Relaxed structures: LiMgIr4Sn4

Biaxial strain was applied to LiMgIr4Sn4 in the (001) plane. Positive strain is tensile. Indices refer to the conventional cell of the ordered crystal (Pmm2). The atoms and the rest of the lattice relaxed, so that the only stress is the imposed one.

LiMgIr4Sn4 (Pmm2), relaxed in r2SCAN (VASP):
{"group": "Pmm2", "cell": {"a": 4.335, "b": 4.42, "c": 9.65}, "sites": [["Ir", "1b", 0, 0.5, 0.6613], ["Ir", "1b", 0, 0.5, 0.9944], ["Ir", "1c", 0.5, 0, 0.0019], ["Ir", "1c", 0.5, 0, 0.3405], ["Li", "1a", 0, 0, 0.8304], ["Mg", "1d", 0.5, 0.5, 0.1718], ["Sn", "1a", 0, 0, 0.163], ["Sn", "1a", 0, 0, 0.5125], ["Sn", "1d", 0.5, 0.5, 0.4923], ["Sn", "1d", 0.5, 0.5, 0.8319]]}

LiMgIr4Sn4 (Pmm2), relaxed in PBEsol (VASP):
{"group": "Pmm2", "cell": {"a": 4.317, "b": 4.404, "c": 9.611}, "sites": [["Ir", "1b", 0, 0.5, 0.6622], ["Ir", "1b", 0, 0.5, 0.9934], ["Ir", "1c", 0.5, 0, 0.0018], ["Ir", "1c", 0.5, 0, 0.3406], ["Li", "1a", 0, 0, 0.8291], ["Mg", "1d", 0.5, 0.5, 0.1727], ["Sn", "1a", 0, 0, 0.1634], ["Sn", "1a", 0, 0, 0.5126], ["Sn", "1d", 0.5, 0.5, 0.493], ["Sn", "1d", 0.5, 0.5, 0.8313]]}

LiMgIr4Sn4 (Pmm2), -1.5% biaxial strain in the (001) plane, relaxed in r2SCAN (VASP):
{"group": "Pmm2", "cell": {"a": 4.27, "b": 4.354, "c": 9.841}, "sites": [["Ir", "1b", 0, 0.5, 0.6612], ["Ir", "1b", 0, 0.5, 0.9945], ["Ir", "1c", 0.5, 0, 0.0011], ["Ir", "1c", 0.5, 0, 0.3411], ["Li", "1a", 0, 0, 0.8306], ["Mg", "1d", 0.5, 0.5, 0.1719], ["Sn", "1a", 0, 0, 0.1629], ["Sn", "1a", 0, 0, 0.5121], ["Sn", "1d", 0.5, 0.5, 0.4925], ["Sn", "1d", 0.5, 0.5, 0.8321]]}

LiMgIr4Sn4 (Pmm2), -1.5% biaxial strain in the (001) plane, relaxed in PBEsol (VASP):
{"group": "Pmm2", "cell": {"a": 4.252, "b": 4.338, "c": 9.807}, "sites": [["Ir", "1b", 0, 0.5, 0.6619], ["Ir", "1b", 0, 0.5, 0.9935], ["Ir", "1c", 0.5, 0, 0.0011], ["Ir", "1c", 0.5, 0, 0.3413], ["Li", "1a", 0, 0, 0.8291], ["Mg", "1d", 0.5, 0.5, 0.1729], ["Sn", "1a", 0, 0, 0.1633], ["Sn", "1a", 0, 0, 0.5121], ["Sn", "1d", 0.5, 0.5, 0.4932], ["Sn", "1d", 0.5, 0.5, 0.8315]]}

LiMgIr4Sn4 (Pmm2), -0.75% biaxial strain in the (001) plane, relaxed in r2SCAN (VASP):
{"group": "Pmm2", "cell": {"a": 4.302, "b": 4.387, "c": 9.744}, "sites": [["Ir", "1b", 0, 0.5, 0.6613], ["Ir", "1b", 0, 0.5, 0.9944], ["Ir", "1c", 0.5, 0, 0.0015], ["Ir", "1c", 0.5, 0, 0.3409], ["Li", "1a", 0, 0, 0.8301], ["Mg", "1d", 0.5, 0.5, 0.172], ["Sn", "1a", 0, 0, 0.163], ["Sn", "1a", 0, 0, 0.5122], ["Sn", "1d", 0.5, 0.5, 0.4925], ["Sn", "1d", 0.5, 0.5, 0.832]]}

LiMgIr4Sn4 (Pmm2), -0.75% biaxial strain in the (001) plane, relaxed in PBEsol (VASP):
{"group": "Pmm2", "cell": {"a": 4.284, "b": 4.371, "c": 9.707}, "sites": [["Ir", "1b", 0, 0.5, 0.6621], ["Ir", "1b", 0, 0.5, 0.9934], ["Ir", "1c", 0.5, 0, 0.0015], ["Ir", "1c", 0.5, 0, 0.341], ["Li", "1a", 0, 0, 0.829], ["Mg", "1d", 0.5, 0.5, 0.1728], ["Sn", "1a", 0, 0, 0.1633], ["Sn", "1a", 0, 0, 0.5123], ["Sn", "1d", 0.5, 0.5, 0.4932], ["Sn", "1d", 0.5, 0.5, 0.8314]]}

LiMgIr4Sn4 (Pmm2), +0.75% biaxial strain in the (001) plane, relaxed in r2SCAN (VASP):
{"group": "Pmm2", "cell": {"a": 4.367, "b": 4.454, "c": 9.564}, "sites": [["Ir", "1b", 0, 0.5, 0.6612], ["Ir", "1b", 0, 0.5, 0.9945], ["Ir", "1c", 0.5, 0, 0.0022], ["Ir", "1c", 0.5, 0, 0.3405], ["Li", "1a", 0, 0, 0.8296], ["Mg", "1d", 0.5, 0.5, 0.1718], ["Sn", "1a", 0, 0, 0.1631], ["Sn", "1a", 0, 0, 0.5128], ["Sn", "1d", 0.5, 0.5, 0.4923], ["Sn", "1d", 0.5, 0.5, 0.832]]}

LiMgIr4Sn4 (Pmm2), +0.75% biaxial strain in the (001) plane, relaxed in PBEsol (VASP):
{"group": "Pmm2", "cell": {"a": 4.349, "b": 4.437, "c": 9.524}, "sites": [["Ir", "1b", 0, 0.5, 0.6621], ["Ir", "1b", 0, 0.5, 0.9934], ["Ir", "1c", 0.5, 0, 0.0021], ["Ir", "1c", 0.5, 0, 0.3403], ["Li", "1a", 0, 0, 0.8291], ["Mg", "1d", 0.5, 0.5, 0.1725], ["Sn", "1a", 0, 0, 0.1634], ["Sn", "1a", 0, 0, 0.5129], ["Sn", "1d", 0.5, 0.5, 0.4928], ["Sn", "1d", 0.5, 0.5, 0.8314]]}

LiMgIr4Sn4 (Pmm2), +1.5% biaxial strain in the (001) plane, relaxed in r2SCAN (VASP):
{"group": "Pmm2", "cell": {"a": 4.4, "b": 4.487, "c": 9.487}, "sites": [["Ir", "1b", 0, 0.5, 0.6609], ["Ir", "1b", 0, 0.5, 0.9946], ["Ir", "1c", 0.5, 0, 0.0024], ["Ir", "1c", 0.5, 0, 0.3406], ["Li", "1a", 0, 0, 0.8291], ["Mg", "1d", 0.5, 0.5, 0.1717], ["Sn", "1a", 0, 0, 0.163], ["Sn", "1a", 0, 0, 0.513], ["Sn", "1d", 0.5, 0.5, 0.4924], ["Sn", "1d", 0.5, 0.5, 0.8322]]}

LiMgIr4Sn4 (Pmm2), +1.5% biaxial strain in the (001) plane, relaxed in PBEsol (VASP):
{"group": "Pmm2", "cell": {"a": 4.382, "b": 4.47, "c": 9.444}, "sites": [["Ir", "1b", 0, 0.5, 0.6619], ["Ir", "1b", 0, 0.5, 0.9935], ["Ir", "1c", 0.5, 0, 0.0023], ["Ir", "1c", 0.5, 0, 0.3402], ["Li", "1a", 0, 0, 0.8292], ["Mg", "1d", 0.5, 0.5, 0.1723], ["Sn", "1a", 0, 0, 0.1632], ["Sn", "1a", 0, 0, 0.5131], ["Sn", "1d", 0.5, 0.5, 0.4928], ["Sn", "1d", 0.5, 0.5, 0.8315]]}

LiMgIr4Sn4 (Pmm2), +1.5% biaxial strain in the (001) plane, other dimensions held, relaxed in r2SCAN (VASP):
{"group": "Pmm2", "cell": {"a": 4.4, "b": 4.487, "c": 9.65}, "sites": [["Ir", "1b", 0, 0.5, 0.6597], ["Ir", "1b", 0, 0.5, 0.9947], ["Ir", "1c", 0.5, 0, 0.003], ["Ir", "1c", 0.5, 0, 0.3413], ["Li", "1a", 0, 0, 0.8301], ["Mg", "1d", 0.5, 0.5, 0.1716], ["Sn", "1a", 0, 0, 0.162], ["Sn", "1a", 0, 0, 0.5123], ["Sn", "1d", 0.5, 0.5, 0.4923], ["Sn", "1d", 0.5, 0.5, 0.8332]]}

LiMgIr4Sn4 (Pmm2), +1.5% biaxial strain in the (001) plane, other dimensions held, relaxed in PBEsol (VASP):
{"group": "Pmm2", "cell": {"a": 4.382, "b": 4.47, "c": 9.611}, "sites": [["Ir", "1b", 0, 0.5, 0.6607], ["Ir", "1b", 0, 0.5, 0.9935], ["Ir", "1c", 0.5, 0, 0.0029], ["Ir", "1c", 0.5, 0, 0.3411], ["Li", "1a", 0, 0, 0.8294], ["Mg", "1d", 0.5, 0.5, 0.1723], ["Sn", "1a", 0, 0, 0.1623], ["Sn", "1a", 0, 0, 0.5124], ["Sn", "1d", 0.5, 0.5, 0.4929], ["Sn", "1d", 0.5, 0.5, 0.8325]]}
